Relaxed crystal structures

Sn2Nb2O5 (Immm), relaxed in r2SCAN+rVV10:
{"group": "Immm", "cell": {"a": 3.376, "b": 3.855, "c": 26.578}, "sites": [["Sn", "4i", 0, 0, 0.2876], ["Nb", "4j", 0.5, 0, 0.0713], ["O", "2b", 0, 0.5, 0.5], ["O", "4i", 0, 0, 0.1048], ["O", "4i", 0, 0, 0.4294]]}

Sn2Nb2O5 (Pma2), relaxed in r2SCAN+rVV10:
{"group": "Pma2", "cell": {"a": 5.838, "b": 8.556, "c": 5.058}, "sites": [["Sn", "2c", 0.25, 0.1296, 0.24], ["Sn", "2c", 0.25, 0.864, 0.7291], ["Nb", "2c", 0.25, 0.4936, 0.6509], ["Nb", "2b", 0, 0.5, 0.1551], ["O", "2a", 0, 0, -0.0108], ["O", "2c", 0.25, 0.3419, -0.0031], ["O", "2c", 0.25, 0.6533, -0.0217], ["O", "4d", -0.0041, 0.351, 0.4871]]}

Sn2Nb2O5 (P21/c), relaxed in r2SCAN+rVV10:
{"group": "P2_1/c", "cell": {"a": 42.72, "b": 4.829, "c": 5.498, "beta": 90.14}, "sites": [["O", "4e", 0.0127, 0.176, 0.3441], ["Nb", "4e", 0.0321, 0.0103, 0.6824], ["O", "4e", 0.0412, 0.8083, 0.9499], ["O", "4e", 0.0728, 0.346, 0.0993], ["O", "4e", 0.1044, 0.6919, 0.7492], ["Nb", "4e", 0.1128, 0.4902, 0.0197], ["O", "4e", 0.133, 0.3236, 0.3554], ["O", "4e", 0.1583, 0.6769, 0.0435], ["Nb", "4e", 0.1771, 0.5085, 0.3832], ["O", "4e", 0.1873, 0.3076, 0.6483], ["O", "4e", 0.2181, 0.8426, 0.801], ["O", "4e", 0.2569, 0.2165, 0.5013], ["Nb", "4e", 0.2589, 0.9732, 0.7717], ["O", "4e", 0.2795, 0.7903, 0.0622], ["Sn", "4e", 0.3294, 0.4015, 0.7327], ["Sn", "4e", 0.3748, 0.6054, 0.2476], ["Sn", "4e", 0.426, 0.3947, 0.7435], ["Sn", "4e", 0.4755, 0.605, 0.2516]]}

Sn2Nb2O5 (P21/c), relaxed in r2SCAN+rVV10:
{"group": "P2_1/c", "cell": {"a": 40.725, "b": 4.819, "c": 5.619, "beta": 90.62}, "sites": [["Nb", "4e", 0.0291, -0.022, 0.6164], ["Nb", "4e", 0.0965, 0.0111, 0.9722], ["Nb", "4e", 0.1807, 0.4934, 0.3115], ["Nb", "4e", 0.2477, 0.5066, 0.6828], ["O", "4e", 0.0158, 0.2193, 0.3423], ["O", "4e", 0.0498, 0.8162, 0.9385], ["O", "4e", 0.0752, 0.1872, 0.6336], ["O", "4e", 0.1057, 0.8003, 0.2292], ["O", "4e", 0.1387, 0.3431, 0.3917], ["O", "4e", 0.1707, 0.6993, 0.0537], ["O", "4e", 0.2016, 0.313, 0.6455], ["O", "4e", 0.2268, 0.6887, 0.3514], ["O", "4e", 0.2602, 0.285, 0.9327], ["O", "4e", 0.2881, 0.8166, 0.1065], ["Sn", "4e", 0.3226, 0.9356, 0.8208], ["Sn", "4e", 0.3729, 0.0583, 0.326], ["Sn", "4e", 0.4244, 0.901, 0.7464], ["Sn", "4e", 0.4743, 0.1036, 0.2191]]}

Sn2Nb2O5 (P-1), relaxed in r2SCAN+rVV10:
{"group": "P-1", "cell": {"a": 43.279, "b": 4.824, "c": 5.637, "alpha": 90.2, "beta": 93.82, "gamma": 90.22}, "sites": [["Nb", "2i", 0.0273, 0.9805, 0.6281], ["Nb", "2i", 0.0274, 0.5225, 0.1291], ["Nb", "2i", 0.0907, 0.012, 0.0121], ["Nb", "2i", 0.0907, 0.4921, 0.5116], ["Nb", "2i", 0.1702, 0.4998, 0.3883], ["Nb", "2i", 0.1701, 0.0157, 0.888], ["Nb", "2i", 0.2341, 0.5173, 0.7893], ["Nb", "2i", 0.2331, 0.9944, 0.2784], ["O", "2i", 0.015, 0.2195, 0.3481], ["O", "2i", 0.0151, 0.2823, 0.8488], ["O", "2i", 0.0469, 0.8178, 0.9581], ["O", "2i", 0.047, 0.6857, 0.4581], ["O", "2i", 0.0709, 0.1905, 0.6637], ["O", "2i", 0.0709, 0.3149, 0.1641], ["O", "2i", 0.0996, 0.8037, 0.2712], ["O", "2i", 0.0996, 0.7038, 0.7712], ["O", "2i", 0.1307, 0.348, 0.448], ["O", "2i", 0.1306, 0.1621, 0.9476], ["O", "2i", 0.1611, 0.7081, 0.1287], ["O", "2i", 0.1609, 0.8011, 0.6305], ["O", "2i", 0.1906, 0.3131, 0.7257], ["O", "2i", 0.1899, 0.1957, 0.228], ["O", "2i", 0.2138, 0.7009, 0.4493], ["O", "2i", 0.214, 0.8192, 0.9498], ["O", "2i", 0.2456, 0.2909, 0.0415], ["O", "2i", 0.2469, 0.2356, 0.5259], ["O", "2i", 0.2711, 0.8169, 0.2348], ["O", "2i", 0.2715, 0.678, 0.7249], ["Sn", "2i", 0.314, 0.9747, 1.0394], ["Sn", "2i", 0.2925, 0.4822, 0.44], ["Sn", "2i", 0.3552, -0.0181, 0.5121], ["Sn", "2i", 0.3539, 0.4988, 0.8231], ["Sn", "2i", 0.4151, 0.0066, 0.334], ["Sn", "2i", 0.4136, 0.5057, 0.0689], ["Sn", "2i", 0.4716, -0.0044, 0.6082], ["Sn", "2i", 0.4716, 0.4959, 0.8635]]}

Sn2Nb2O5 (P-1), relaxed in r2SCAN+rVV10:
{"group": "P-1", "cell": {"a": 44.566, "b": 4.853, "c": 5.666, "alpha": 89.4, "beta": 93.85, "gamma": 86.72}, "sites": [["Nb", "2i", 0.0386, 0.2218, 0.1884], ["Nb", "2i", 0.0388, 0.7334, 0.6847], ["Nb", "2i", 0.0998, 0.2071, 0.5922], ["Nb", "2i", 0.0991, 0.6957, 0.0948], ["Nb", "2i", 0.1763, 0.6553, 0.9772], ["Nb", "2i", 0.1778, 0.1631, 0.4687], ["Nb", "2i", 0.2389, 0.6412, 0.3733], ["Nb", "2i", 0.2358, 0.1358, 0.8831], ["O", "2i", -0.0001, 0.1015, 0.2512], ["O", "2i", 0.03, 0.4305, 0.9256], ["O", "2i", 0.03, 0.5385, 0.4239], ["O", "2i", 0.0571, 0.0385, 0.5354], ["O", "2i", 0.0569, 0.9014, 0.0366], ["O", "2i", 0.0813, 0.3886, 0.245], ["O", "2i", 0.0813, 0.5259, 0.7428], ["O", "2i", 0.1083, -0.0028, 0.8546], ["O", "2i", 0.1084, 0.889, 0.3552], ["O", "2i", 0.138, 0.5282, 0.0298], ["O", "2i", 0.1386, 0.3239, 0.5303], ["O", "2i", 0.1687, 0.862, 0.7123], ["O", "2i", 0.1688, -0.0329, 0.2055], ["O", "2i", 0.1947, 0.4671, 0.3166], ["O", "2i", 0.1954, 0.3344, 0.8204], ["O", "2i", 0.221, 0.8113, 0.027], ["O", "2i", 0.2202, -0.0389, 0.5303], ["O", "2i", 0.2465, 0.4312, 0.6426], ["O", "2i", 0.2464, 0.3066, 0.1492], ["O", "2i", 0.2776, 0.7262, 0.3294], ["Sn", "2i", 0.3022, 0.0827, 0.7994], ["Sn", "2i", 0.3146, 0.5844, 0.5623], ["Sn", "2i", 0.3601, 0.0811, 0.0471], ["Sn", "2i", 0.3658, 0.5749, 0.3001], ["Sn", "2i", 0.4161, 0.0416, 0.8343], ["Sn", "2i", 0.4193, 0.5425, 0.5854], ["Sn", "2i", 0.472, 0.0167, 0.1064], ["Sn", "2i", 0.4731, 0.5136, 0.3584]]}

Sn2Nb2O5 (C2/m), relaxed in r2SCAN+rVV10:
{"group": "C2/m", "cell": {"a": 158.63, "b": 3.838, "c": 3.954, "beta": 91.44}, "sites": [["Nb", "4i", 0.008, 0, 0.283], ["O", "4i", 0.0049, 0, 0.7677], ["O", "4i", 0.0105, 0.5, 0.2576], ["O", "4i", 0.0211, 0, 0.2345], ["Nb", "4i", 0.0247, 0.5, 0.1943], ["O", "4i", 0.0239, 0.5, 0.7347], ["O", "4i", 0.0364, 0.5, 0.2506], ["Nb", "4i", 0.0486, 0.5, 0.3239], ["O", "4i", 0.0483, 0.5, 0.7735], ["O", "4i", 0.0513, 0, 0.2648], ["O", "4i", 0.0619, 0.5, 0.2625], ["O", "4i", 0.0647, 0, 0.7535], ["Nb", "4i", 0.0653, 0, 0.2051], ["O", "4i", 0.077, 0, 0.2712], ["Nb", "4i", 0.0891, 0, 0.345], ["O", "4i", 0.089, 0, 0.7941], ["O", "4i", 0.0919, 0.5, 0.2864], ["O", "4i", 0.1025, 0, 0.2838], ["O", "4i", 0.1053, 0.5, 0.7749], ["Nb", "4i", 0.1058, 0.5, 0.2264], ["O", "4i", 0.1175, 0.5, 0.2926], ["Nb", "4i", 0.1296, 0.5, 0.3657], ["O", "4i", 0.1295, 0.5, 0.815], ["O", "4i", 0.1323, 0, 0.3073], ["O", "4i", 0.1431, 0.5, 0.3037], ["O", "4i", 0.1458, 0, 0.7929], ["Nb", "4i", 0.1464, 0, 0.2467], ["O", "4i", 0.1581, 0, 0.3121], ["Sn", "4i", 0.1668, 0.5, 0.3755], ["Sn", "4i", 0.1783, 0, 0.8958], ["Sn", "4i", 0.1887, 0.5, 0.4124], ["Sn", "4i", 0.1988, 0, 0.9235], ["Sn", "4i", 0.2117, 0.5, 0.4393], ["Sn", "4i", 0.2217, 0, 0.948], ["Sn", "4i", 0.233, 0.5, 0.4592], ["Sn", "4i", 0.2421, 0, 0.9673]]}

Sn2Nb2O5 (P-1), relaxed in r2SCAN+rVV10:
{"group": "P-1", "cell": {"a": 42.141, "b": 4.81, "c": 5.663, "alpha": 90.17, "beta": 88.52, "gamma": 90.27}, "sites": [["Nb", "2i", 0.0689, 0.2423, 0.3292], ["Nb", "2i", 0.0689, 0.7641, 0.8298], ["Nb", "2i", 0.1342, 0.2753, 0.6632], ["Nb", "2i", 0.1342, 0.7331, 0.1622], ["Nb", "2i", 0.1904, 0.2355, 0.8766], ["Nb", "2i", 0.1903, 0.7767, 0.3754], ["Nb", "2i", 0.2561, 0.2665, 0.2145], ["Nb", "2i", 0.255, 0.7392, 0.7028], ["O", "2i", 0.0297, 0.9279, 0.912], ["O", "2i", 0.0297, 0.0746, 0.412], ["O", "2i", 0.0581, 0.469, 0.084], ["O", "2i", 0.0581, 0.5346, 0.5844], ["O", "2i", 0.0902, 0.0549, 0.6503], ["O", "2i", 0.0901, 0.9507, 0.1505], ["O", "2i", 0.1137, 0.4485, 0.3544], ["O", "2i", 0.1137, 0.5597, 0.8538], ["O", "2i", 0.1476, 0.0249, 0.9244], ["O", "2i", 0.1479, 0.9848, 0.4243], ["O", "2i", 0.1769, 0.4854, 0.6146], ["O", "2i", 0.1768, 0.5207, 0.1177], ["O", "2i", 0.2121, 0.0513, 0.1779], ["O", "2i", 0.2112, 0.9549, 0.682], ["O", "2i", 0.234, 0.4627, 0.8944], ["O", "2i", 0.2344, 0.5547, 0.3955], ["O", "2i", 0.2679, 0.0287, 0.4492], ["O", "2i", 0.2694, 0.9934, 0.9323], ["O", "2i", 0.2937, 0.5574, 0.6357], ["O", "2i", 0.2943, 0.4307, 0.125], ["Sn", "2i", -0.0001, 0.767, 0.25], ["Sn", "2i", 0.3384, 0.721, 0.4115], ["Sn", "2i", 0.3157, 0.2266, 0.8286], ["Sn", "2i", 0.3808, 0.7295, 0.8551], ["Sn", "2i", 0.3794, 0.2464, 0.1669], ["Sn", "2i", 0.4425, 0.7556, 0.6402], ["Sn", "2i", 0.4402, 0.2545, 0.3755], ["Sn", "2i", 0.5007, 0.7501, 0.8719]]}

Sn2Nb2O5 (P21), relaxed in r2SCAN+rVV10:
{"group": "P2_1", "cell": {"a": 43.413, "b": 4.804, "c": 5.681, "beta": 89.53}, "sites": [["Nb", "2a", 0.0273, 0.936, 0.3612], ["Nb", "2a", 0.0272, 0.478, 0.8617], ["Nb", "2a", 0.0902, -0.0337, 0.7086], ["Nb", "2a", 0.0905, 0.4468, 0.2085], ["Nb", "2a", 0.1697, 0.4484, 0.0425], ["Nb", "2a", 0.169, -0.0387, 0.5458], ["Nb", "2a", 0.2318, 0.4644, 0.4094], ["Nb", "2a", 0.2333, 0.9388, 0.8939], ["O", "2a", 0.0147, 0.1789, 0.092], ["O", "2a", 0.0147, 0.236, 0.5917], ["O", "2a", 0.0466, 0.7712, 0.6789], ["O", "2a", 0.0466, 0.6437, 0.1786], ["O", "2a", 0.0703, 0.1472, 0.3733], ["O", "2a", 0.0703, 0.2672, 0.8734], ["O", "2a", 0.0989, 0.7549, 0.9608], ["O", "2a", 0.0988, 0.6595, 0.4611], ["O", "2a", 0.1299, 0.2984, 0.1252], ["O", "2a", 0.1298, 0.1168, 0.623], ["O", "2a", 0.1594, 0.6636, 0.7955], ["O", "2a", 0.1597, 0.7417, 0.3014], ["O", "2a", 0.1901, 0.2493, 0.3602], ["O", "2a", 0.1891, 0.1505, 0.8687], ["O", "2a", 0.2117, 0.6587, 0.0846], ["O", "2a", 0.212, 0.7549, 0.5906], ["O", "2a", 0.2443, 0.217, 0.6392], ["O", "2a", 0.2492, 0.1971, 0.1185], ["O", "2a", 0.2683, 0.7317, 0.8446], ["O", "2a", 0.2673, 0.6408, 0.3283], ["Sn", "2a", 0.2911, 0.4404, 1.0433], ["Sn", "2a", 0.3231, 1.1173, 0.6595], ["Sn", "2a", 0.3364, 0.6147, 0.4006], ["Sn", "2a", 0.3833, 1.131, 0.8687], ["Sn", "2a", 0.3913, 0.633, 0.1266], ["Sn", "2a", 0.4408, 1.127, 0.6296], ["Sn", "2a", 0.4468, 0.6274, 0.3767], ["Sn", "2a", 0.497, 1.1316, 0.8744]]}

Nb2O5 (C2/m), no spin, relaxed in r2SCAN+rVV10:
{"group": "C2/m", "cell": {"a": 12.876, "b": 3.817, "c": 3.967, "beta": 90.71}, "sites": [["Nb", "4i", 0.1464, 0, 0.0659], ["O", "2a", 0, 0, 0], ["O", "4i", 0.1491, 0, 0.5141], ["O", "4i", 0.3152, 0, 0.9962]]}

Sn2Nb2O5 (P21/c), relaxed in r2SCAN+rVV10:
{"group": "P2_1/c", "cell": {"a": 41.159, "b": 4.81, "c": 5.623, "beta": 95.83}, "sites": [["Sn", "4e", 0.0239, 0.1186, 0.2591], ["Sn", "4e", 0.0786, 0.6149, 0.3529], ["Sn", "4e", 0.125, 0.111, 0.3692], ["Sn", "4e", 0.1827, 0.015, -0.0137], ["Nb", "4e", 0.2534, 0.0093, 0.6545], ["Nb", "4e", 0.3203, 0.5081, 0.5676], ["Nb", "4e", 0.4041, 0.5108, 0.4643], ["Nb", "4e", 0.4711, 0.0218, 0.3639], ["O", "4e", 0.2128, 0.1804, 0.7031], ["O", "4e", 0.2411, 0.7155, 0.8963], ["O", "4e", 0.274, 0.1879, -0.002], ["O", "4e", 0.2993, 0.6868, 0.2207], ["O", "4e", 0.3298, 0.2, 0.3321], ["O", "4e", 0.362, 0.6574, 0.5173], ["O", "4e", 0.3947, 0.1995, 0.7014], ["O", "4e", 0.4251, 0.6871, 0.8169], ["O", "4e", 0.4503, 0.1835, 0.0288], ["O", "4e", 0.4841, 0.7185, 0.1477]]}
